Relaxed structures from a DFT study of the step Si-H* + SiMe3(NMe2) → Si-SiMe3* + HNMe2 on Si(100)-(2×1), with one H on each dimer atom

They can include metastable forms, forms that only their symmetry keeps from distorting, and reference structures, such as a clean host or a free molecule. Many lattices were held, and may come from another functional. Learned potentials proposed many of the starting structures, and made any amorphous part.

A slab (3 C, 32 H and 57 Si atoms), relaxed in r2SCAN+rVV10 with the first 32 atoms held:
92
Lattice="10.8715 0 0 0 10.8715 0 0 0 23" pbc="T T F"
H 0.806 0.806 4.756
H 6.239 0.804 4.75
H 1.912 1.912 4.756
H 7.35 1.914 4.75
H 3.524 3.524 4.756
H 8.957 3.522 4.75
H 4.63 4.63 4.756
H 10.068 4.632 4.75
H 0.804 6.239 4.75
H 6.242 6.242 4.756
H 7.348 7.348 4.756
H 1.914 7.35 4.75
H 3.522 8.957 4.75
H 8.959 8.959 4.756
H 4.632 10.068 4.75
H 10.066 10.066 4.756
Si 0 0 5.678
Si 5.436 0 5.678
Si 2.718 2.718 5.678
Si 8.154 2.718 5.678
Si 0 5.436 5.678
Si 5.436 5.436 5.678
Si 2.718 8.154 5.678
Si 8.154 8.154 5.678
Si 4.077 1.359 7.037
Si 9.513 1.359 7.037
Si 1.359 4.077 7.037
Si 6.795 4.077 7.037
Si 4.077 6.795 7.037
Si 9.513 6.795 7.037
Si 1.359 9.513 7.037
Si 6.795 9.513 7.037
Si 8.131 0.023 8.393
Si 5.463 2.691 8.39
Si 10.849 2.742 8.394
Si 8.177 5.412 8.391
Si 2.695 5.459 8.391
Si 0.021 8.134 8.392
Si 5.411 8.179 8.393
Si 2.74 10.85 8.393
Si 1.357 1.357 9.669
Si 4.079 4.073 9.656
Si 6.797 6.796 9.661
Si 9.512 9.514 9.669
Si 6.796 1.356 9.834
Si 9.51 4.076 9.834
Si 1.359 6.798 9.828
Si 4.076 9.517 9.835
Si 10.864 0.004 10.988
Si 2.724 2.717 10.972
Si 5.436 5.433 10.966
Si 8.151 8.155 10.979
Si 8.156 2.711 11.236
Si 10.869 5.443 11.226
Si 2.711 8.16 11.23
Si 5.441 10.869 11.24
Si 4.151 6.718 12.45
Si 9.577 1.27 12.491
Si 4.004 1.44 12.474
Si 1.436 4.004 12.452
Si 6.718 4.152 12.46
Si 9.439 6.881 12.472
Si 6.885 9.438 12.479
Si 1.272 9.592 12.478
Si 2.21 0.511 13.686
Si 0.514 2.218 13.673
Si 4.919 3.248 13.68
Si 3.215 4.941 13.671
Si 7.652 5.936 13.675
Si 5.946 7.628 13.666
Si 10.344 8.68 13.701
Si 8.629 10.385 13.762
H 2.582 0.143 15.085
H 5.521 0.501 15.058
H 0.189 2.626 15.069
H 5.289 2.91 15.086
H 2.839 5.319 15.066
H 8.017 5.562 15.075
H 5.556 7.935 15.072
H 10.745 8.274 15.082
H 8.067 2.584 15.523
C 5.97 0.027 15.935
Si 7.843 0.129 15.916
H 5.622 9.865 15.968
C 8.349 1.887 16.318
H 9.425 1.978 16.474
H 5.583 0.545 16.819
H 8.256 8.785 16.968
H 7.844 2.211 17.235
C 8.539 9.818 17.19
H 9.63 9.862 17.231
H 8.152 10.064 18.185

A slab (3 C, 32 H and 57 Si atoms), relaxed in rev-vdW-DF2 with the first 32 atoms held:
92
Lattice="10.8715 0 0 0 10.8715 0 0 0 23" pbc="T T F"
H 0.806 0.806 4.756
H 6.239 0.804 4.75
H 1.912 1.912 4.756
H 7.35 1.914 4.75
H 3.524 3.524 4.756
H 8.957 3.522 4.75
H 4.63 4.63 4.756
H 10.068 4.632 4.75
H 0.804 6.239 4.75
H 6.242 6.242 4.756
H 7.348 7.348 4.756
H 1.914 7.35 4.75
H 3.522 8.957 4.75
H 8.959 8.959 4.756
H 4.632 10.068 4.75
H 10.066 10.066 4.756
Si 0 0 5.678
Si 5.436 0 5.678
Si 2.718 2.718 5.678
Si 8.154 2.718 5.678
Si 0 5.436 5.678
Si 5.436 5.436 5.678
Si 2.718 8.154 5.678
Si 8.154 8.154 5.678
Si 4.077 1.359 7.037
Si 9.513 1.359 7.037
Si 1.359 4.077 7.037
Si 6.795 4.077 7.037
Si 4.077 6.795 7.037
Si 9.513 6.795 7.037
Si 1.359 9.513 7.037
Si 6.795 9.513 7.037
Si 8.131 0.022 8.404
Si 5.462 2.691 8.401
Si 10.849 2.742 8.405
Si 8.177 5.412 8.402
Si 2.694 5.459 8.402
Si 0.021 8.134 8.404
Si 5.411 8.179 8.404
Si 2.74 10.85 8.405
Si 1.356 1.357 9.691
Si 4.078 4.072 9.678
Si 6.797 6.797 9.683
Si 9.511 9.514 9.691
Si 1.358 6.798 9.847
Si 6.796 1.356 9.854
Si 9.51 4.076 9.853
Si 4.076 9.518 9.854
Si 10.863 0.006 11.021
Si 2.723 2.717 11.006
Si 5.435 5.433 10.997
Si 8.151 8.154 11.013
Si 8.156 2.711 11.264
Si 10.868 5.443 11.253
Si 2.71 8.161 11.257
Si 5.44 10.869 11.269
Si 9.573 1.272 12.532
Si 4.006 1.438 12.515
Si 1.433 4.006 12.491
Si 6.718 4.151 12.498
Si 4.149 6.721 12.488
Si 9.441 6.879 12.513
Si 6.883 9.441 12.519
Si 1.274 9.591 12.516
Si 2.212 0.508 13.736
Si 0.511 2.221 13.723
Si 4.92 3.248 13.731
Si 3.211 4.946 13.721
Si 7.654 5.933 13.726
Si 5.942 7.631 13.717
Si 10.348 8.678 13.751
Si 8.625 10.388 13.814
H 2.586 0.131 15.146
H 5.496 0.445 15.104
H 0.184 2.636 15.131
H 5.298 2.906 15.146
H 2.828 5.333 15.126
H 8.025 5.549 15.136
H 5.542 7.946 15.132
H 10.758 8.266 15.142
H 8.031 2.611 15.568
C 5.957 0.017 16.009
Si 7.841 0.138 15.977
H 5.618 9.846 16.097
C 8.334 1.915 16.368
H 9.42 2.019 16.512
H 5.566 0.58 16.875
H 8.291 8.786 17.038
H 7.832 2.235 17.298
C 8.565 9.832 17.258
H 9.665 9.892 17.289
H 8.181 10.078 18.263

A slab (3 C, 32 H and 57 Si atoms), relaxed in PBEsol with the first 32 atoms held:
92
Lattice="10.8715 0 0 0 10.8715 0 0 0 23" pbc="T T F"
H 0.806 0.806 4.756
H 6.239 0.804 4.75
H 1.912 1.912 4.756
H 7.35 1.914 4.75
H 3.524 3.524 4.756
H 8.957 3.522 4.75
H 4.63 4.63 4.756
H 10.068 4.632 4.75
H 0.804 6.239 4.75
H 6.242 6.242 4.756
H 7.348 7.348 4.756
H 1.914 7.35 4.75
H 3.522 8.957 4.75
H 8.959 8.959 4.756
H 4.632 10.068 4.75
H 10.066 10.066 4.756
Si 0 0 5.678
Si 5.436 0 5.678
Si 2.718 2.718 5.678
Si 8.154 2.718 5.678
Si 0 5.436 5.678
Si 5.436 5.436 5.678
Si 2.718 8.154 5.678
Si 8.154 8.154 5.678
Si 4.077 1.359 7.037
Si 9.513 1.359 7.037
Si 1.359 4.077 7.037
Si 6.795 4.077 7.037
Si 4.077 6.795 7.037
Si 9.513 6.795 7.037
Si 1.359 9.513 7.037
Si 6.795 9.513 7.037
Si 8.13 0.024 8.391
Si 5.465 2.689 8.389
Si 10.847 2.743 8.393
Si 8.179 5.411 8.392
Si 2.693 5.461 8.389
Si 0.022 8.132 8.391
Si 5.41 8.18 8.392
Si 2.741 10.848 8.393
Si 1.356 1.358 9.667
Si 4.079 4.073 9.651
Si 6.798 6.799 9.661
Si 9.512 9.515 9.666
Si 6.798 1.356 9.833
Si 9.511 4.075 9.834
Si 1.359 6.798 9.827
Si 4.077 9.515 9.835
Si 10.863 0.005 10.988
Si 2.725 2.717 10.97
Si 5.436 5.434 10.963
Si 8.151 8.159 10.982
Si 8.159 2.709 11.234
Si 10.87 5.443 11.224
Si 2.71 8.159 11.227
Si 5.444 10.866 11.235
Si 1.438 4.005 12.447
Si 4.15 6.717 12.446
Si 9.574 1.267 12.492
Si 4.006 1.435 12.464
Si 6.719 4.151 12.451
Si 9.44 6.881 12.468
Si 6.888 9.445 12.484
Si 1.272 9.59 12.471
Si 2.21 0.512 13.672
Si 0.52 2.213 13.66
Si 4.92 3.243 13.666
Si 3.222 4.934 13.665
Si 7.647 5.939 13.664
Si 5.947 7.628 13.656
Si 10.34 8.685 13.691
Si 8.632 10.387 13.776
H 2.583 0.146 15.086
H 0.198 2.617 15.075
H 5.295 2.892 15.083
H 2.849 5.31 15.075
H 8.01 5.562 15.078
H 5.553 7.94 15.076
H 10.748 8.275 15.083
H 5.57 0.597 15.342
H 8.017 2.57 15.66
H 5.719 9.796 15.949
Si 7.938 0.09 15.981
C 6.069 10.831 16.093
C 8.436 1.853 16.387
H 9.53 1.985 16.4
H 8.45 8.725 16.977
H 5.737 0.299 17.091
C 8.736 9.768 17.193
H 9.836 9.83 17.157
H 8.044 2.12 17.385
H 8.412 10.005 18.222
